Relaxed structures: Cd0.1875Mg0.8125S0.6875Te0.3125/Hg0.375Zn0.0625Mg0.5625Se on Cd0.375Mg0.625Se(001)

Each layer is strained to the substrate's lattice, and an alloy is one quasirandom cell.

Bulk Cd0.1875Mg0.8125S0.6875Te0.3125, strained in its (001) plane (3 Cd, 13 Mg, 11 S and 5 Te atoms), relaxed in r2SCAN+rVV10:
32
Lattice="8.4881 0 0 0 8.4881 0 0 0 11.5713" pbc="T T T"
Cd 0.152 8.356 0.761
Mg 8.469 4.441 0.927
Mg 4.049 8.459 0.966
Mg 4.246 4.283 1.09
S 2.083 4.27 2.32
S 6.39 4.268 2.363
S 2.115 8.471 2.406
Te 6.38 8.474 2.4
Mg 2.118 2.127 3.639
Mg 2.125 6.364 3.657
Mg 6.36 2.307 3.87
Mg 6.358 6.191 3.886
S 0.071 2.164 5.008
S 0.069 6.294 4.996
S 4.174 6.367 5.04
S 4.169 2.123 5.071
Mg 0.2 4.228 6.304
Mg 4.047 4.271 6.314
Cd 0.024 8.47 6.36
Mg 4.217 8.457 6.412
S 2.112 4.333 7.774
Te 6.379 4.286 7.764
S 2.153 8.407 7.794
S 6.337 8.415 7.769
Cd 2.166 2.139 9.109
Mg 6.36 1.926 9.153
Mg 1.963 6.356 9.204
Mg 6.534 6.533 9.379
Te 0 2.198 10.845
S 0.054 6.298 10.806
Te 4.195 6.342 10.839
Te 4.278 2.143 10.913

Bulk Hg0.375Zn0.0625Mg0.5625Se, strained in its (001) plane (6 Hg, 9 Mg, 16 Se and 1 Zn atoms), relaxed in r2SCAN+rVV10:
32
Lattice="8.4881 0 0 0 8.4881 0 0 0 11.9822" pbc="T T T"
Hg 4.254 0.025 0.683
Hg 8.476 0.03 0.661
Mg 0 4.241 0.711
Hg 4.281 4.226 0.697
Se 2.082 4.245 2.187
Se 6.446 4.233 2.268
Se 2.117 8.482 2.254
Se 6.365 8.476 2.317
Mg 6.364 2.122 3.73
Hg 2.102 2.14 3.812
Hg 2.099 6.342 3.827
Mg 6.371 6.341 3.756
Se 8.39 2.132 5.315
Se 4.315 2.182 5.275
Se 4.309 6.289 5.302
Se 8.402 6.363 5.355
Mg 0.028 0.027 6.756
Hg 4.265 0.003 6.823
Mg 4.218 4.218 6.823
Mg 8.469 4.227 6.788
Se 6.355 4.242 8.244
Se 6.482 0 8.315
Se 2.06 0.071 8.338
Se 2.094 4.191 8.274
Zn 2.097 2.148 9.69
Mg 6.389 2.139 9.701
Mg 6.39 6.348 9.704
Mg 2.099 6.359 9.71
Se 4.177 2.125 11.03
Se 0.065 2.208 11.111
Se 4.251 6.367 11.089
Se 8.485 6.291 11.168

A superlattice of the two layers (4 Cd, 11 Hg, 32 Mg, 18 S, 24 Se, 6 Te and 1 Zn atoms), relaxed in r2SCAN:
96
Lattice="8.4881 0 0 0 8.4881 0 0 0 35.3488" pbc="T T T"
Mg 4.079 8.481 0.738
Cd 0.072 8.479 0.812
Mg 4.259 4.233 0.965
Mg 8.472 4.23 1.021
S 2.143 4.224 2.278
S 2.18 8.487 2.27
Te 6.276 0.004 2.384
S 6.343 4.222 2.35
Mg 2.162 2.095 3.596
Mg 2.15 6.372 3.558
Mg 6.339 6.173 3.828
Mg 6.327 2.297 3.875
S 0.08 2.163 4.942
S 0.075 6.301 4.899
S 4.162 6.355 5.001
S 4.156 2.109 5.092
Mg 0.198 4.245 6.232
Mg 4.039 4.272 6.298
Cd 0.016 8.463 6.316
Mg 4.215 8.43 6.385
S 2.091 4.337 7.735
Te 6.387 4.284 7.734
S 2.147 8.388 7.76
S 6.331 8.414 7.752
Mg 6.344 1.925 9.147
Cd 2.157 2.133 9.066
Mg 1.969 6.346 9.179
Mg 6.523 6.53 9.364
Te 0.001 2.179 10.822
S 0.058 6.303 10.766
Te 4.184 6.361 10.832
Te 4.254 2.146 10.905
Cd 0.184 8.342 12.33
Mg 0.012 4.447 12.437
Mg 4.239 4.295 12.648
Mg 4.012 8.469 12.551
S 2.068 4.297 13.876
S 6.423 4.298 13.855
Te 6.384 8.463 13.934
S 2.102 8.469 14.045
Mg 2.067 2.184 15.228
Mg 6.423 2.33 15.328
Mg 2.094 6.333 15.308
Mg 6.398 6.183 15.42
S 4.231 2.195 16.476
S 0.022 2.258 16.63
S 4.227 6.32 16.556
S 0.025 6.254 16.667
Hg 4.273 0.042 17.909
Hg 8.457 0.027 17.985
Mg 0.012 4.247 18.074
Hg 4.24 4.23 18.088
Se 2.143 0.005 19.539
Se 6.341 0.003 19.64
Se 2.063 4.239 19.582
Se 6.445 4.249 19.628
Mg 6.367 2.132 21.085
Mg 6.368 6.362 21.103
Hg 2.102 2.103 21.185
Hg 2.108 6.381 21.177
Se 4.323 2.184 22.646
Se 8.383 2.125 22.689
Se 4.315 6.303 22.667
Se 8.399 6.373 22.708
Mg 0.015 0.018 24.138
Hg 4.261 0.01 24.224
Mg 4.232 4.229 24.193
Mg 8.48 4.236 24.158
Se 6.367 4.246 25.626
Se 2.043 0.064 25.728
Se 2.103 4.198 25.654
Se 6.485 8.485 25.71
Mg 6.391 2.14 27.092
Zn 2.089 2.15 27.093
Mg 6.401 6.346 27.105
Mg 2.1 6.355 27.116
Se 4.185 2.106 28.427
Se 0.053 2.199 28.524
Se 4.259 6.39 28.489
Se 8.487 6.292 28.586
Hg 4.241 0.028 30.121
Hg 8.479 0.025 30.098
Hg 4.31 4.226 30.055
Mg 8.472 4.232 30.105
Se 2.096 4.234 31.537
Se 2.115 0.002 31.712
Se 6.442 4.229 31.683
Se 6.363 0 31.77
Mg 6.359 2.143 33.191
Hg 2.118 2.2 33.246
Hg 2.131 6.281 33.226
Mg 6.369 6.33 33.187
Se 8.409 2.227 34.749
Se 8.42 6.245 34.749
Se 4.313 2.172 34.762
Se 4.318 6.302 34.761
